Relaxed surfaces of Cr4C3 (C2/m)

Miller indices refer to the conventional cell with roughly a = 9.5 Å, b = 2.9 Å, c = 5.0 Å, beta = 101.5°. A slab's termination, or an adsorbate's site, needn't be the most stable one. Unless it was free, the lattice is the bulk crystal's, which may come from another functional.

A (31-1) slab (30 C and 40 Cr atoms), relaxed in RPBE:
70
Lattice="5.7906 0 0 0.2816 11.3544 0 0 0 22.8131" pbc="T T F"
C 4.416 1.266 7.21
C 1.522 1.489 7.219
C 4.489 4.199 7.178
C 1.661 6.943 7.21
C 4.558 7.166 7.219
C 1.735 9.876 7.178
Cr 0.207 0.076 7.486
Cr 3.087 2.693 7.493
Cr 5.744 2.695 7.478
Cr 5.862 5.673 7.474
Cr 3.243 5.753 7.486
Cr 0.333 8.371 7.493
Cr 2.989 8.373 7.478
Cr 3.108 11.35 7.474
Cr 4.404 1.294 9.258
C 0.201 5.572 9.33
Cr 1.65 6.972 9.258
C 3.237 11.249 9.33
Cr 1.57 1.346 9.388
C 3.029 2.758 9.362
Cr 4.453 4.167 9.352
C 3.102 5.637 9.367
Cr 4.606 7.024 9.388
C 0.274 8.435 9.362
Cr 1.698 9.844 9.352
C 0.348 11.314 9.367
Cr 1.699 4.267 9.504
Cr 4.735 9.944 9.504
Cr 5.897 5.487 11.272
Cr 3.142 11.164 11.272
C 1.552 1.319 11.407
Cr 2.958 2.769 11.385
C 4.533 4.103 11.369
C 1.607 4.211 11.444
Cr 3.182 5.546 11.428
C 4.588 6.996 11.407
Cr 5.994 8.446 11.385
C 1.778 9.781 11.369
C 4.643 9.889 11.444
Cr 0.427 11.223 11.428
Cr 0.243 2.828 11.541
Cr 3.28 8.505 11.541
Cr 4.441 4.048 13.309
Cr 1.687 9.726 13.309
Cr 1.534 1.291 13.425
C 3.038 2.678 13.446
Cr 4.57 6.968 13.425
C 0.283 8.355 13.446
C 0.148 2.743 13.483
Cr 1.687 4.148 13.461
C 3.111 5.557 13.452
C 3.184 8.42 13.483
Cr 4.723 9.825 13.461
C 0.357 11.234 13.452
Cr 4.49 1.343 13.555
Cr 1.736 7.021 13.555
Cr 0.278 2.642 15.339
Cr 2.897 2.562 15.327
Cr 0.396 5.619 15.335
Cr 3.053 5.621 15.32
Cr 5.933 8.239 15.327
Cr 3.314 8.319 15.339
Cr 0.298 11.299 15.32
Cr 3.432 11.297 15.335
C 1.582 1.149 15.594
C 4.479 1.372 15.603
C 1.65 4.116 15.635
C 4.618 6.826 15.594
C 1.724 7.049 15.603
C 4.687 9.793 15.635

A (31-1) slab with N added as an adsorbate (60 C, 80 Cr and 1 N atoms), relaxed in RPBE with the first 80 atoms held:
141
Lattice="-11.5813 0 0 5.509 -11.3544 0 0 0 22.8131" pbc="T T F"
C -7.373 -7.156 5.928
C -1.583 -7.156 5.928
C -10.128 -1.479 5.928
C -4.337 -1.479 5.928
C -1.657 -10.089 5.96
C 4.134 -10.089 5.96
C -4.55 -9.866 5.969
C 1.241 -9.866 5.969
C -4.411 -4.411 5.96
C 1.379 -4.411 5.96
C -7.304 -4.189 5.969
C -1.514 -4.189 5.969
Cr -5.865 -11.279 6.236
Cr -0.075 -11.279 6.236
Cr -6.119 -8.659 6.228
Cr -2.985 -8.661 6.243
Cr -0.328 -8.659 6.228
Cr 2.806 -8.661 6.243
Cr -6.001 -5.681 6.224
Cr -0.21 -5.681 6.224
Cr -8.62 -5.602 6.236
Cr -2.829 -5.602 6.236
Cr -8.873 -2.982 6.228
Cr -5.739 -2.984 6.243
Cr -3.083 -2.982 6.228
Cr 0.051 -2.984 6.243
Cr -8.755 -0.004 6.224
Cr -2.965 -0.004 6.224
Cr -1.668 -10.06 8.008
Cr 4.123 -10.06 8.008
Cr -4.423 -4.383 8.008
Cr 1.368 -4.383 8.008
Cr -4.502 -10.008 8.138
Cr 1.289 -10.008 8.138
C -3.043 -8.596 8.112
C 2.747 -8.596 8.112
Cr -7.41 -7.188 8.102
Cr -1.619 -7.188 8.102
C -5.871 -5.783 8.08
C -0.081 -5.783 8.08
C -8.76 -5.718 8.117
C -2.97 -5.718 8.117
Cr -7.256 -4.331 8.138
Cr -1.466 -4.331 8.138
C -5.798 -2.919 8.112
C -0.007 -2.919 8.112
Cr -10.165 -1.51 8.102
Cr -4.374 -1.51 8.102
C -8.626 -0.105 8.08
C -2.835 -0.105 8.08
C -11.515 -0.04 8.117
C -5.724 -0.04 8.117
Cr -4.373 -7.088 8.254
Cr 1.417 -7.088 8.254
Cr -7.128 -1.411 8.254
Cr -1.337 -1.411 8.254
Cr -5.966 -5.867 10.022
Cr -0.176 -5.867 10.022
Cr -8.721 -0.19 10.022
Cr -2.93 -0.19 10.022
Cr -3.114 -8.586 10.135
Cr 2.676 -8.586 10.135
C -7.33 -7.251 10.119
C -1.539 -7.251 10.119
Cr -5.869 -2.909 10.135
Cr -0.078 -2.909 10.135
C -10.085 -1.574 10.119
C -4.294 -1.574 10.119
C -4.52 -10.036 10.157
C 1.27 -10.036 10.157
C -4.465 -7.143 10.194
C 1.326 -7.143 10.194
Cr -8.681 -5.808 10.178
Cr -2.89 -5.808 10.178
C -7.275 -4.358 10.157
C -1.484 -4.358 10.157
C -7.22 -1.466 10.194
C -1.429 -1.466 10.194
Cr -11.435 -0.131 10.178
Cr -5.645 -0.131 10.178
Cr -5.833 -8.533 10.293
Cr -0.034 -8.519 10.287
Cr -8.584 -2.854 10.296
Cr -2.808 -2.843 10.298
Cr -10.178 -1.63 12.04
Cr -7.415 -7.293 12.053
Cr -1.632 -7.307 12.054
Cr -4.535 -10.061 12.18
Cr 1.23 -10.022 12.154
C -3.035 -8.674 12.198
C 2.762 -8.674 12.194
C -5.917 -8.605 12.236
C -0.139 -8.598 12.238
Cr -4.393 -7.207 12.21
Cr 1.416 -7.202 12.21
C -8.752 -5.796 12.203
C -2.959 -5.8 12.2
Cr -7.266 -4.4 12.186
Cr -1.509 -4.393 12.161
C -5.807 -2.997 12.196
C -2.884 -2.962 12.212
C 0 -3.008 12.204
C -8.674 -2.941 12.243
Cr -4.396 -1.638 12.158
Cr -7.181 -1.512 12.203
Cr -1.316 -1.541 12.207
C -11.505 -0.118 12.214
C -5.728 -0.107 12.193
Cr -1.578 -10.007 12.339
Cr 4.232 -9.981 12.295
Cr -4.357 -4.371 12.254
Cr 1.454 -4.322 12.318
Cr -3.175 -8.773 14.086
Cr 2.636 -8.801 14.079
Cr -5.798 -8.707 14.098
Cr -0.023 -8.701 14.108
Cr -5.703 -5.733 14.083
Cr -3.01 -5.721 14.068
Cr 0.114 -5.745 14.099
Cr 2.778 -5.73 14.075
Cr -8.503 -3.056 14.107
Cr -0.189 -3.139 14.093
Cr -5.823 -3.017 14.081
Cr -2.884 -2.908 14.074
Cr -2.808 -0.188 14.141
Cr -5.652 -0.141 14.073
Cr -8.377 -0.01 14.114
Cr -0.054 -0.034 14.09
N -4.248 -1.52 14.249
C -4.492 -10.188 14.346
C 1.289 -10.099 14.313
C 4.187 -9.974 14.34
C -4.357 -4.386 14.289
C -1.582 -9.951 14.388
C -4.431 -7.235 14.39
C 1.379 -7.224 14.392
C -7.231 -4.511 14.356
C -1.459 -4.538 14.354
C 1.438 -4.316 14.355
C -7.253 -1.554 14.379
C -1.328 -1.552 14.377

A (31-1) slab with O added as an adsorbate (60 C, 80 Cr and 1 O atoms), relaxed in RPBE with the first 80 atoms held:
141
Lattice="-11.5813 0 0 5.509 -11.3544 0 0 0 22.8131" pbc="T T F"
C -7.373 -7.156 5.928
C -1.583 -7.156 5.928
C -10.128 -1.479 5.928
C -4.337 -1.479 5.928
C -1.657 -10.089 5.96
C 4.134 -10.089 5.96
C -4.55 -9.866 5.969
C 1.241 -9.866 5.969
C -4.411 -4.411 5.96
C 1.379 -4.411 5.96
C -7.304 -4.189 5.969
C -1.514 -4.189 5.969
Cr -5.865 -11.279 6.236
Cr -0.075 -11.279 6.236
Cr -6.119 -8.659 6.228
Cr -2.985 -8.661 6.243
Cr -0.328 -8.659 6.228
Cr 2.806 -8.661 6.243
Cr -6.001 -5.681 6.224
Cr -0.21 -5.681 6.224
Cr -8.62 -5.602 6.236
Cr -2.829 -5.602 6.236
Cr -8.873 -2.982 6.228
Cr -5.739 -2.984 6.243
Cr -3.083 -2.982 6.228
Cr 0.051 -2.984 6.243
Cr -8.755 -0.004 6.224
Cr -2.965 -0.004 6.224
Cr -1.668 -10.06 8.008
Cr 4.123 -10.06 8.008
Cr -4.423 -4.383 8.008
Cr 1.368 -4.383 8.008
Cr -4.502 -10.008 8.138
Cr 1.289 -10.008 8.138
C -3.043 -8.596 8.112
C 2.747 -8.596 8.112
Cr -7.41 -7.188 8.102
Cr -1.619 -7.188 8.102
C -5.871 -5.783 8.08
C -0.081 -5.783 8.08
C -8.76 -5.718 8.117
C -2.97 -5.718 8.117
Cr -7.256 -4.331 8.138
Cr -1.466 -4.331 8.138
C -5.798 -2.919 8.112
C -0.007 -2.919 8.112
Cr -10.165 -1.51 8.102
Cr -4.374 -1.51 8.102
C -8.626 -0.105 8.08
C -2.835 -0.105 8.08
C -11.515 -0.04 8.117
C -5.724 -0.04 8.117
Cr -4.373 -7.088 8.254
Cr 1.417 -7.088 8.254
Cr -7.128 -1.411 8.254
Cr -1.337 -1.411 8.254
Cr -5.966 -5.867 10.022
Cr -0.176 -5.867 10.022
Cr -8.721 -0.19 10.022
Cr -2.93 -0.19 10.022
Cr -3.114 -8.586 10.135
Cr 2.676 -8.586 10.135
C -7.33 -7.251 10.119
C -1.539 -7.251 10.119
Cr -5.869 -2.909 10.135
Cr -0.078 -2.909 10.135
C -10.085 -1.574 10.119
C -4.294 -1.574 10.119
C -4.52 -10.036 10.157
C 1.27 -10.036 10.157
C -4.465 -7.143 10.194
C 1.326 -7.143 10.194
Cr -8.681 -5.808 10.178
Cr -2.89 -5.808 10.178
C -7.275 -4.358 10.157
C -1.484 -4.358 10.157
C -7.22 -1.466 10.194
C -1.429 -1.466 10.194
Cr -11.435 -0.131 10.178
Cr -5.645 -0.131 10.178
Cr -5.828 -8.526 10.288
Cr -0.042 -8.529 10.292
Cr -2.792 -2.85 10.292
Cr -8.581 -2.848 10.297
Cr -10.211 -1.667 12.03
Cr -7.419 -7.302 12.061
Cr -1.622 -7.295 12.06
Cr -4.381 -1.624 12.063
Cr 1.27 -10.053 12.172
Cr -4.589 -10.035 12.161
C -3.021 -8.699 12.191
C 2.765 -8.677 12.195
C -5.934 -8.601 12.231
C -0.11 -8.594 12.239
Cr -4.379 -7.213 12.208
Cr 1.41 -7.206 12.215
C -8.749 -5.792 12.203
C -2.96 -5.808 12.2
Cr -7.293 -4.386 12.18
Cr -1.501 -4.395 12.177
C -5.773 -3.016 12.185
C -0.01 -3.015 12.198
C -8.68 -2.918 12.249
C -2.887 -2.939 12.232
Cr -7.1 -1.585 12.22
Cr -1.354 -1.532 12.215
C -11.497 -0.132 12.209
C -5.724 -0.12 12.205
Cr 4.215 -10.017 12.306
Cr -1.508 -9.946 12.294
Cr -4.334 -4.34 12.294
Cr 1.461 -4.335 12.314
Cr -3.167 -8.841 14.062
Cr 2.63 -8.798 14.079
Cr -5.787 -8.702 14.091
Cr 0.013 -8.727 14.112
Cr -5.681 -5.756 14.076
Cr -3.02 -5.747 14.07
Cr 0.118 -5.742 14.093
Cr 2.777 -5.732 14.075
Cr -5.915 -3.132 14.076
Cr -0.141 -3.125 14.085
Cr -8.537 -3.035 14.105
Cr -2.755 -3.044 14.089
Cr -5.805 -0.069 14.066
Cr -2.639 -0.064 14.088
Cr 0.021 -0.057 14.08
C -4.476 -10.217 14.305
C 1.307 -10.205 14.343
C -1.454 -4.538 14.346
C -4.346 -4.326 14.339
C -1.579 -9.977 14.382
C 4.206 -9.988 14.356
C -4.414 -7.255 14.38
C 1.381 -7.24 14.388
C -7.239 -4.53 14.354
C 1.443 -4.314 14.36
C -7.146 -1.558 14.359
C -1.391 -1.572 14.391
Cr -8.409 -0.062 14.881
O -8.561 -0.192 16.439

A (31-1) slab with O added as an adsorbate (60 C, 80 Cr and 1 O atoms), relaxed in RPBE with the first 80 atoms held:
141
Lattice="-11.5813 0 0 5.509 -11.3544 0 0 0 22.8131" pbc="T T F"
C -7.373 -7.156 5.928
C -1.583 -7.156 5.928
C -10.128 -1.479 5.928
C -4.337 -1.479 5.928
C -1.657 -10.089 5.96
C 4.134 -10.089 5.96
C -4.55 -9.866 5.969
C 1.241 -9.866 5.969
C -4.411 -4.411 5.96
C 1.379 -4.411 5.96
C -7.304 -4.189 5.969
C -1.514 -4.189 5.969
Cr -5.865 -11.279 6.236
Cr -0.075 -11.279 6.236
Cr -6.119 -8.659 6.228
Cr -2.985 -8.661 6.243
Cr -0.328 -8.659 6.228
Cr 2.806 -8.661 6.243
Cr -6.001 -5.681 6.224
Cr -0.21 -5.681 6.224
Cr -8.62 -5.602 6.236
Cr -2.829 -5.602 6.236
Cr -8.873 -2.982 6.228
Cr -5.739 -2.984 6.243
Cr -3.083 -2.982 6.228
Cr 0.051 -2.984 6.243
Cr -8.755 -0.004 6.224
Cr -2.965 -0.004 6.224
Cr -1.668 -10.06 8.008
Cr 4.123 -10.06 8.008
Cr -4.423 -4.383 8.008
Cr 1.368 -4.383 8.008
Cr -4.502 -10.008 8.138
Cr 1.289 -10.008 8.138
C -3.043 -8.596 8.112
C 2.747 -8.596 8.112
Cr -7.41 -7.188 8.102
Cr -1.619 -7.188 8.102
C -5.871 -5.783 8.08
C -0.081 -5.783 8.08
C -8.76 -5.718 8.117
C -2.97 -5.718 8.117
Cr -7.256 -4.331 8.138
Cr -1.466 -4.331 8.138
C -5.798 -2.919 8.112
C -0.007 -2.919 8.112
Cr -10.165 -1.51 8.102
Cr -4.374 -1.51 8.102
C -8.626 -0.105 8.08
C -2.835 -0.105 8.08
C -11.515 -0.04 8.117
C -5.724 -0.04 8.117
Cr -4.373 -7.088 8.254
Cr 1.417 -7.088 8.254
Cr -7.128 -1.411 8.254
Cr -1.337 -1.411 8.254
Cr -5.966 -5.867 10.022
Cr -0.176 -5.867 10.022
Cr -8.721 -0.19 10.022
Cr -2.93 -0.19 10.022
Cr -3.114 -8.586 10.135
Cr 2.676 -8.586 10.135
C -7.33 -7.251 10.119
C -1.539 -7.251 10.119
Cr -5.869 -2.909 10.135
Cr -0.078 -2.909 10.135
C -10.085 -1.574 10.119
C -4.294 -1.574 10.119
C -4.52 -10.036 10.157
C 1.27 -10.036 10.157
C -4.465 -7.143 10.194
C 1.326 -7.143 10.194
Cr -8.681 -5.808 10.178
Cr -2.89 -5.808 10.178
C -7.275 -4.358 10.157
C -1.484 -4.358 10.157
C -7.22 -1.466 10.194
C -1.429 -1.466 10.194
Cr -11.435 -0.131 10.178
Cr -5.645 -0.131 10.178
Cr -5.831 -8.529 10.292
Cr -0.035 -8.526 10.29
Cr -8.583 -2.851 10.293
Cr -2.79 -2.851 10.293
Cr -10.185 -1.632 12.045
Cr -4.393 -1.643 12.038
Cr -7.409 -7.29 12.058
Cr -1.625 -7.308 12.056
Cr -4.522 -10.053 12.173
Cr 1.261 -10.043 12.166
C -3.019 -8.683 12.2
C 2.772 -8.673 12.194
C -5.909 -8.602 12.239
C -0.131 -8.613 12.236
Cr -4.376 -7.211 12.215
Cr 1.411 -7.213 12.207
C -8.758 -5.798 12.198
C -2.961 -5.795 12.205
Cr -7.296 -4.391 12.177
Cr -1.526 -4.38 12.173
C -5.799 -3.004 12.196
C -0.01 -3.003 12.197
C -8.688 -2.934 12.233
C -2.895 -2.928 12.24
Cr -7.146 -1.529 12.215
Cr -1.332 -1.522 12.214
C -11.5 -0.112 12.206
C -5.7 -0.129 12.221
Cr -1.562 -10.027 12.334
Cr 4.248 -9.973 12.301
Cr -4.342 -4.337 12.283
Cr 1.446 -4.33 12.304
Cr -3.155 -8.796 14.087
Cr 2.647 -8.795 14.079
Cr -5.783 -8.726 14.103
Cr -0.009 -8.712 14.105
Cr -5.696 -5.777 14.085
Cr -3.021 -5.705 14.075
Cr 0.097 -5.74 14.095
Cr 2.757 -5.74 14.068
Cr -8.554 -3.054 14.089
Cr -5.952 -3.149 14.076
Cr -0.177 -3.135 14.081
Cr -2.849 -2.894 14.117
Cr -5.663 -0.129 14.108
Cr -8.373 -0.049 14.105
Cr -0.02 -0.037 14.081
Cr -2.732 -0.152 14.163
C -4.47 -10.206 14.346
C 1.302 -10.094 14.314
C -4.379 -4.359 14.317
C -1.554 -10 14.38
C 4.197 -9.982 14.365
C -4.414 -7.25 14.393
C 1.366 -7.222 14.381
C -7.259 -4.548 14.351
C -1.485 -4.508 14.356
C 1.425 -4.317 14.35
C -7.206 -1.587 14.392
C -1.272 -1.549 14.374
O -4.018 -1.37 14.808

A (31-1) slab (60 C and 80 Cr atoms), relaxed in RPBE with the first 80 atoms held:
140
Lattice="-11.5813 0 0 5.509 -11.3544 0 0 0 22.8131" pbc="T T F"
C -7.373 -7.156 5.928
C -1.583 -7.156 5.928
C -10.128 -1.479 5.928
C -4.337 -1.479 5.928
C -1.657 -10.089 5.96
C 4.134 -10.089 5.96
C -4.55 -9.866 5.969
C 1.241 -9.866 5.969
C -4.411 -4.411 5.96
C 1.379 -4.411 5.96
C -7.304 -4.189 5.969
C -1.514 -4.189 5.969
Cr -5.865 -11.279 6.236
Cr -0.075 -11.279 6.236
Cr -6.119 -8.659 6.228
Cr -2.985 -8.661 6.243
Cr -0.328 -8.659 6.228
Cr 2.806 -8.661 6.243
Cr -6.001 -5.681 6.224
Cr -0.21 -5.681 6.224
Cr -8.62 -5.602 6.236
Cr -2.829 -5.602 6.236
Cr -8.873 -2.982 6.228
Cr -5.739 -2.984 6.243
Cr -3.083 -2.982 6.228
Cr 0.051 -2.984 6.243
Cr -8.755 -0.004 6.224
Cr -2.965 -0.004 6.224
Cr -1.668 -10.06 8.008
Cr 4.123 -10.06 8.008
Cr -4.423 -4.383 8.008
Cr 1.368 -4.383 8.008
Cr -4.502 -10.008 8.138
Cr 1.289 -10.008 8.138
C -3.043 -8.596 8.112
C 2.747 -8.596 8.112
Cr -7.41 -7.188 8.102
Cr -1.619 -7.188 8.102
C -5.871 -5.783 8.08
C -0.081 -5.783 8.08
C -8.76 -5.718 8.117
C -2.97 -5.718 8.117
Cr -7.256 -4.331 8.138
Cr -1.466 -4.331 8.138
C -5.798 -2.919 8.112
C -0.007 -2.919 8.112
Cr -10.165 -1.51 8.102
Cr -4.374 -1.51 8.102
C -8.626 -0.105 8.08
C -2.835 -0.105 8.08
C -11.515 -0.04 8.117
C -5.724 -0.04 8.117
Cr -4.373 -7.088 8.254
Cr 1.417 -7.088 8.254
Cr -7.128 -1.411 8.254
Cr -1.337 -1.411 8.254
Cr -5.966 -5.867 10.022
Cr -0.176 -5.867 10.022
Cr -8.721 -0.19 10.022
Cr -2.93 -0.19 10.022
Cr -3.114 -8.586 10.135
Cr 2.676 -8.586 10.135
C -7.33 -7.251 10.119
C -1.539 -7.251 10.119
Cr -5.869 -2.909 10.135
Cr -0.078 -2.909 10.135
C -10.085 -1.574 10.119
C -4.294 -1.574 10.119
C -4.52 -10.036 10.157
C 1.27 -10.036 10.157
C -4.465 -7.143 10.194
C 1.326 -7.143 10.194
Cr -8.681 -5.808 10.178
Cr -2.89 -5.808 10.178
C -7.275 -4.358 10.157
C -1.484 -4.358 10.157
C -7.22 -1.466 10.194
C -1.429 -1.466 10.194
Cr -11.435 -0.131 10.178
Cr -5.645 -0.131 10.178
Cr -5.829 -8.527 10.291
Cr -0.038 -8.527 10.291
Cr -8.584 -2.85 10.291
Cr -2.793 -2.85 10.291
Cr -7.421 -7.306 12.059
Cr -1.631 -7.305 12.059
Cr -10.176 -1.629 12.059
Cr -4.386 -1.629 12.059
Cr -4.539 -10.063 12.176
Cr 1.251 -10.063 12.177
C -3.035 -8.676 12.195
C 2.756 -8.676 12.196
C -5.924 -8.612 12.233
C -0.133 -8.61 12.233
Cr -4.385 -7.206 12.212
Cr 1.406 -7.207 12.211
C -8.751 -5.798 12.202
C -2.962 -5.797 12.202
Cr -7.292 -4.386 12.177
Cr -1.502 -4.386 12.176
C -5.79 -2.998 12.196
C 0.001 -3 12.196
C -8.679 -2.934 12.234
C -2.888 -2.934 12.233
Cr -7.14 -1.53 12.21
Cr -1.349 -1.53 12.211
C -11.506 -0.121 12.203
C -5.716 -0.121 12.202
Cr -1.581 -10.01 12.303
Cr 4.209 -10.011 12.305
Cr -4.337 -4.333 12.304
Cr 1.454 -4.333 12.303
Cr -3.176 -8.792 14.076
Cr 2.615 -8.792 14.077
Cr -5.795 -8.711 14.089
Cr -0.004 -8.711 14.089
Cr -5.678 -5.734 14.086
Cr -3.022 -5.733 14.07
Cr 0.113 -5.735 14.085
Cr 2.769 -5.732 14.071
Cr -5.93 -3.113 14.077
Cr -0.139 -3.114 14.077
Cr -8.549 -3.034 14.09
Cr -2.759 -3.034 14.09
Cr -8.433 -0.058 14.086
Cr -5.778 -0.055 14.07
Cr -2.641 -0.058 14.086
Cr 0.014 -0.055 14.071
C -4.492 -10.205 14.344
C 1.299 -10.205 14.344
C -7.246 -4.527 14.344
C -1.455 -4.528 14.344
C -1.595 -9.982 14.352
C 4.196 -9.982 14.354
C -4.422 -7.237 14.385
C 1.369 -7.238 14.386
C -4.349 -4.304 14.353
C 1.442 -4.305 14.353
C -7.177 -1.56 14.386
C -1.386 -1.561 14.386
